Relaxed surfaces of KTa3N12Si6 (P-62m)

Miller indices refer to the conventional cell with roughly a = 5.1 Å, c = 11.6 Å. A slab's termination, or an adsorbate's site, needn't be the most stable one. Unless it was free, the lattice is the bulk crystal's, which may come from another functional.

A (0001) slab with O added as an adsorbate (2 K, 24 N, 1 O, 12 Si and 6 Ta atoms), relaxed in r2SCAN with the first 31 atoms held:
45
Lattice="5.1042 0 0 0 8.8407 0 0 0 27.5842" pbc="T T F"
K 5.09 0 6.774
N 3.408 0 9.022
N 0.844 1.459 9.015
N 3.407 2.939 9.025
N 0.854 4.42 9.018
N 3.407 5.902 9.025
N 0.844 7.382 9.015
Si 1.707 0 9.606
Si 4.248 1.489 9.604
Si 1.704 2.954 9.557
Si 4.259 4.42 9.553
Si 1.704 5.887 9.557
Si 4.248 7.352 9.604
N 1.702 0 11.292
N 4.255 1.464 11.291
N 1.7 2.936 11.261
N 4.256 4.42 11.26
N 1.7 5.905 11.261
N 4.255 7.377 11.291
Ta 0 2.947 12.533
Ta 2.553 4.42 12.515
Ta 0 5.894 12.533
Ta 0.001 0 12.569
Ta 2.552 1.473 12.551
Ta 2.552 7.367 12.551
N 1.704 0 13.825
N 4.252 1.484 13.823
N 1.703 2.956 13.793
N 4.254 4.42 13.792
N 1.703 5.884 13.793
N 4.252 7.356 13.823
Si 1.716 2.97 15.54
Si 1.716 5.871 15.54
Si 1.705 0 15.562
Si 4.25 1.501 15.564
Si 4.25 7.339 15.564
N 3.411 0 16.027
N 0.855 1.486 16.029
N 0.855 7.355 16.029
N 3.388 2.931 16.095
N 0.9 4.42 16.113
N 3.388 5.91 16.095
Si 4.257 4.42 16.676
O 4.275 4.42 18.254
K 1.707 4.42 18.897

A (0001) slab (2 K, 24 N, 12 Si and 6 Ta atoms), relaxed in r2SCAN with the first 31 atoms held:
44
Lattice="5.1042 0 0 0 8.8407 0 0 0 27.5842" pbc="T T F"
K 5.09 0 6.774
N 3.408 0 9.022
N 0.844 1.459 9.015
N 3.407 2.939 9.025
N 0.854 4.42 9.018
N 3.407 5.902 9.025
N 0.844 7.382 9.015
Si 1.707 0 9.606
Si 4.248 1.489 9.604
Si 1.704 2.954 9.557
Si 4.259 4.42 9.553
Si 1.704 5.887 9.557
Si 4.248 7.352 9.604
N 1.702 0 11.292
N 4.255 1.464 11.291
N 1.7 2.936 11.261
N 4.256 4.42 11.26
N 1.7 5.905 11.261
N 4.255 7.377 11.291
Ta 0 2.947 12.533
Ta 2.553 4.42 12.515
Ta 0 5.894 12.533
Ta 0.001 0 12.569
Ta 2.552 1.473 12.551
Ta 2.552 7.367 12.551
N 1.704 0 13.825
N 4.252 1.484 13.823
N 1.703 2.956 13.793
N 4.254 4.42 13.792
N 1.703 5.884 13.793
N 4.252 7.356 13.823
Si 1.707 0 15.531
Si 4.256 1.467 15.528
Si 1.695 2.932 15.48
Si 4.259 4.42 15.478
Si 1.695 5.909 15.48
Si 4.256 7.374 15.528
N 3.406 0 16.066
N 0.855 1.481 16.059
N 3.396 2.962 16.069
N 0.856 4.42 16.062
N 3.396 5.879 16.069
N 0.855 7.359 16.059
K 2.534 4.42 18.311
